Relaxed surfaces of Li3GaH (Pm-3m)

Miller indices refer to the conventional cell with roughly a = 4.0 Å. A slab's termination, or an adsorbate's site, needn't be the most stable one. Unless it was free, the lattice is the bulk crystal's, which may come from another functional.

A (100) slab (4 Ga, 4 H and 12 Li atoms), relaxed in r2SCAN with the first 10 atoms held:
20
Lattice="3.9798 0 0 0 3.9798 0 0 0 27.9892" pbc="T T F"
Ga 0 0 11.01
Li 1.99 1.99 11.01
Li 1.99 0 13
Li 0 1.99 13
H 1.99 1.99 13
Ga 0 0 14.99
Li 1.99 1.99 14.99
Li 1.99 0 16.979
Li 0 1.99 16.979
H 1.99 1.99 16.979
Li 1.99 1.99 6.971
Ga 0 0 7.161
H 1.99 1.99 8.971
Li 1.99 0 9.081
Li 0 1.99 9.081
Li 1.99 1.99 18.905
Ga 0 0 19.015
Li 1.99 0 20.928
Li 0 1.99 20.928
H 1.99 1.99 21.309

A (310) slab (18 Ga, 18 H and 54 Li atoms), relaxed in r2SCAN with the first 40 atoms held:
90
Lattice="7.9595 0 0 0 12.5851 0 0 0 24.7573" pbc="T T F"
Li 1.99 1.888 10.176
Li 5.97 1.888 10.176
Li 1.99 8.18 10.176
Li 5.97 8.18 10.176
Li 0 0 10.806
H 1.99 0 10.806
Li 3.98 0 10.806
H 5.97 0 10.806
Ga 0 6.293 10.806
Ga 3.98 6.293 10.806
Li 1.99 4.405 11.435
Li 5.97 4.405 11.435
Li 1.99 10.697 11.435
Li 5.97 10.697 11.435
Ga 0 2.517 12.064
Ga 3.98 2.517 12.064
Li 0 8.81 12.064
H 1.99 8.81 12.064
Li 3.98 8.81 12.064
H 5.97 8.81 12.064
Li 1.99 0.629 12.693
Li 5.97 0.629 12.693
Li 1.99 6.922 12.693
Li 5.97 6.922 12.693
Li 0 5.034 13.323
H 1.99 5.034 13.323
Li 3.98 5.034 13.323
H 5.97 5.034 13.323
Ga 0 11.327 13.323
Ga 3.98 11.327 13.323
Li 1.99 3.146 13.952
Li 5.97 3.146 13.952
Li 1.99 9.439 13.952
Li 5.97 9.439 13.952
Li 0 1.259 14.581
H 1.99 1.259 14.581
Li 3.98 1.259 14.581
H 5.97 1.259 14.581
Ga 0 7.551 14.581
Ga 3.98 7.551 14.581
Li 0.923 10.458 5.445
H 2.067 9.108 5.672
Li 3.738 9.829 5.663
H 5.539 10.036 5.729
Li 5.509 11.801 6.251
Ga 2.684 12.122 6.696
Li 6.076 9.319 7.36
Ga 6.672 1.514 7.542
Li 1.485 2.076 7.482
Li 1.94 9.193 7.51
Ga 0.145 11.978 7.537
Ga 4.194 0.875 8.14
H 6.005 7.369 8.068
H 1.97 7.301 8.166
Li 3.978 7.545 8.322
Li 0.012 7.47 8.364
H 1.851 3.536 8.861
Li 1.981 5.585 8.97
Li 5.951 5.683 9.028
Ga 3.986 10.186 9.106
Li 6.013 11.862 9.118
Li 2.085 11.915 9.189
Ga 0.051 10.075 9.281
Li 4.054 3.564 9.387
Li 7.836 3.624 9.4
H 5.939 3.886 9.535
Li 1.965 5.563 15.232
Li 5.996 5.564 15.222
Li 1.948 12.084 15.16
Li 6.004 12.078 15.157
Ga 3.986 3.687 16.013
Li 0 10.139 15.975
Li 3.975 10.17 16.082
Li 2.169 1.906 16.359
Li 5.788 1.893 16.378
Ga 7.951 3.372 16.43
Li 1.947 8.097 16.479
Li 6.013 8.105 16.496
H 1.817 9.981 16.733
H 6.144 9.992 16.733
Ga 3.97 0.19 17.036
Li 7.954 6.104 17.023
Li 3.986 6.245 16.989
Ga 0.007 0.887 17.326
H 1.979 6.328 17.35
H 5.983 6.34 17.393
Li 2.04 4.401 17.791
Li 5.918 4.411 17.805
Li 1.798 11.48 17.897
Li 6.154 11.491 17.894

A (110) slab (12 Ga, 12 H and 36 Li atoms), relaxed in r2SCAN:
60
Lattice="3.9798 0 0 0 11.2565 0 0 0 30.9447" pbc="T T F"
Li 0 10.096 7.065
H 1.99 10.719 7.187
Ga 0 6.763 7.298
Li 1.99 4.814 7.706
Li 1.99 1.273 8.04
H 1.99 3.064 8.099
Li 1.99 7.594 8.642
Li 0 3.1 8.99
Li 1.99 10.28 8.962
Ga 0 5.84 9.618
Ga 0 0.51 10.001
H 1.99 8.765 10.003
Li 0 8.664 10.105
Li 1.99 4.351 11.037
Li 1.99 7.094 11.309
Li 1.99 1.256 11.356
Li 1.99 9.888 11.481
Ga 0 2.712 12.036
Li 0 5.587 12.546
H 1.99 5.598 12.565
Ga 0 8.385 12.799
Li 0 11.2 12.756
H 1.99 11.231 12.797
Li 1.99 4.198 13.942
Li 1.99 1.429 14.041
Li 1.99 7.019 14.075
Li 1.99 9.846 14.13
Li 0 2.846 15.472
H 1.99 2.85 15.472
Ga 0 5.753 15.472
Li 0 8.486 15.472
H 1.99 8.486 15.472
Ga 0 11.24 15.472
Li 1.99 9.846 16.815
Li 1.99 1.429 16.904
Li 1.99 7.019 16.87
Li 1.99 4.198 17.003
Ga 0 8.385 18.145
H 1.99 11.231 18.148
Li 0 11.2 18.189
Li 0 5.587 18.399
H 1.99 5.598 18.38
Ga 0 2.712 18.909
Li 1.99 9.888 19.464
Li 1.99 1.256 19.589
Li 1.99 7.094 19.635
Li 1.99 4.351 19.907
Li 0 8.664 20.84
Ga 0 0.51 20.943
H 1.99 8.765 20.941
Ga 0 5.84 21.326
Li 0 3.1 21.955
Li 1.99 10.28 21.983
Li 1.99 7.594 22.303
H 1.99 3.064 22.845
Li 1.99 1.273 22.905
Li 1.99 4.814 23.239
Ga 0 6.763 23.646
H 1.99 10.719 23.758
Li 0 10.096 23.879

A (210) slab (12 Ga, 12 H and 36 Li atoms), relaxed in r2SCAN with the first 26 atoms held:
60
Lattice="3.9798 0 0 0 17.798 0 0 0 24.7388" pbc="T T F"
Li 0 0.89 10.59
H 1.99 0.89 10.59
Li 1.99 5.339 10.59
Li 0 9.789 10.59
H 1.99 9.789 10.59
Li 1.99 14.238 10.59
Ga 0 3.56 11.48
Li 1.99 8.009 11.48
Ga 0 12.459 11.48
Li 1.99 16.908 11.48
Li 1.99 1.78 12.369
Li 0 6.229 12.369
H 1.99 6.229 12.369
Li 1.99 10.679 12.369
Li 0 15.128 12.369
H 1.99 15.128 12.369
Ga 0 0 13.259
Li 1.99 4.45 13.259
Ga 0 8.899 13.259
Li 1.99 13.349 13.259
Li 0 2.67 14.149
H 1.99 2.67 14.149
Li 1.99 7.119 14.149
Li 0 11.569 14.149
H 1.99 11.569 14.149
Li 1.99 16.018 14.149
Li 1.99 2.875 6.849
H 1.99 16.556 6.845
Li 0 16.969 6.839
Ga 0 8.155 7.391
Li 1.99 6.258 7.528
H 1.99 4.464 7.712
Li 1.99 15.112 7.963
Ga 0 1.651 8.114
Li 0 4.393 8.428
H 1.99 13.267 8.582
Li 1.99 17.717 8.663
Li 0 13.335 8.845
Li 1.99 8.908 8.914
Ga 0 7.015 9.554
Ga 0 16.085 9.627
Li 1.99 2.546 9.779
Li 1.99 11.655 9.769
Li 1.99 9.863 14.965
Li 1.99 0.909 15.149
Ga 0 14.259 15.119
Ga 0 5.607 15.24
Li 1.99 12.573 15.624
Li 0 17.016 15.999
Li 0 8.48 16.119
H 1.99 16.823 16.124
Li 1.99 4.003 16.239
Ga 0 2.14 16.724
H 1.99 8.927 16.783
Li 1.99 15.035 16.904
Li 1.99 6.617 17.001
Ga 0 12.777 17.186
Li 1.99 10.743 17.719
Li 0 4.762 18.026
H 1.99 5.14 18.086

A (210) slab (18 Ga, 18 H and 54 Li atoms), relaxed in r2SCAN with the first 30 atoms held:
90
Lattice="9.7484 0 0 4.8742 10.899 0 0 0 23.8489" pbc="T T F"
Ga 4.874 2.18 10.59
Li 9.748 2.18 10.59
Ga 3.249 5.813 10.59
Li 8.124 5.813 10.59
Li 6.499 9.446 10.59
Ga 11.373 9.446 10.59
H 8.124 1.453 11.48
Li 2.437 3.27 11.48
Li 7.311 3.27 11.48
H 6.499 5.086 11.48
Li 5.687 6.903 11.48
Li 10.561 6.903 11.48
H 4.874 8.719 11.48
Li 8.936 10.536 11.48
Li 13.81 10.536 11.48
Ga 1.625 0.727 12.369
Li 6.499 0.727 12.369
Li 4.874 4.36 12.369
Ga 9.748 4.36 12.369
Ga 8.124 7.993 12.369
Li 12.998 7.993 12.369
H 4.874 0 13.259
Li 4.062 1.817 13.259
Li 8.936 1.817 13.259
H 3.249 3.633 13.259
Li 2.437 5.45 13.259
Li 7.311 5.45 13.259
H 11.373 7.266 13.259
Li 5.687 9.083 13.259
Li 10.561 9.083 13.259
Li 7.505 9.872 5.246
Ga 0.655 0.252 6.447
Ga 8.231 7.831 6.769
Li 8.002 1.55 7.02
Li 6.543 5.056 6.999
Li 5.028 8.549 6.963
H 6.383 0.803 7.674
H 4.816 4.336 7.671
H 13.067 7.893 7.697
Li 10.461 2.676 7.841
Li 12.262 9.835 7.793
Ga 9.041 5.788 7.899
Li 5.687 2.577 8.04
Li 4.144 6.162 8.024
Li 7.213 9.843 8.049
Li 11.379 7.302 8.507
Ga 9.697 0.079 8.712
Ga 6.685 7.139 8.661
Li 4.971 0.012 8.772
Ga 8.083 3.699 8.753
Li 3.37 3.689 8.892
H 10.724 9.155 8.915
H 1.717 2.997 9.415
Li 8.931 8.445 9.611
H 8.186 10.24 9.56
Li 2.415 1.122 9.677
Li 7.371 1.141 9.731
Li 4.121 8.364 9.651
Li 10.614 4.647 9.751
Li 5.704 4.765 9.766
Li 9.825 6.586 14.034
Li 8.178 10.183 14.024
Li 1.689 2.928 14.055
Ga 6.411 2.877 14.197
Ga 4.815 6.493 14.22
Ga 12.978 10.169 14.235
Li 5.684 0.338 15.098
Li 0.819 0.36 15.119
Li 8.943 4.02 15.115
Li 7.309 7.606 15.132
Li 12.176 7.658 15.14
Li 4.029 3.966 15.193
H 9.681 2.204 15.642
H 6.432 9.373 15.616
Ga 3.263 1.396 15.727
Ga 11.357 5.124 15.716
H 8.015 5.741 15.683
Ga 9.735 8.723 15.763
Li 8.045 1.414 15.941
Li 6.374 5.02 15.929
Li 4.77 8.678 15.931
Li 1.264 2.747 16.833
Li 9.304 6.362 16.857
Li 7.696 9.948 16.856
H 6.717 0.848 17.028
Li 5.49 2.406 16.993
H 5.034 4.401 16.97
Li 3.856 6.086 16.971
H 13.16 8.053 16.959
Li 12.022 9.775 16.961
